Relaxed crystal structures

BaBe4O5 (Cmm2), relaxed in r2SCAN:
{"group": "Cmm2", "cell": {"a": 5.354, "b": 9.128, "c": 4.619}, "sites": [["Ba", "2b", 0, 0.5, 0], ["Be", "4e", 0, 0.1745, 0.0422], ["Be", "4c", 0.25, 0.25, 0.5421], ["O", "2a", 0, 0, 0.0548], ["O", "4c", 0.25, 0.25, 0.8754], ["O", "4e", 0, 0.2586, 0.3747]]}
